Relaxed crystal structures

Hf2Fe (Fd-3m), relaxed in r2SCAN:
{"group": "Fd-3m", "origin": 2, "cell": {"a": 12.073}, "sites": [["Hf", "16c", 0, 0, 0], ["Hf", "48f", 0.4348, 0.125, 0.125], ["Fe", "32e", 0.2134, 0.2134, 0.2134]]}

Hf2BN (Fd-3m), relaxed in r2SCAN:
{"group": "Fd-3m", "origin": 2, "cell": {"a": 9.344}, "sites": [["Hf", "32e", 0.2514, 0.2514, 0.2514], ["B", "16c", 0, 0, 0], ["N", "16d", 0.5, 0.5, 0.5]]}
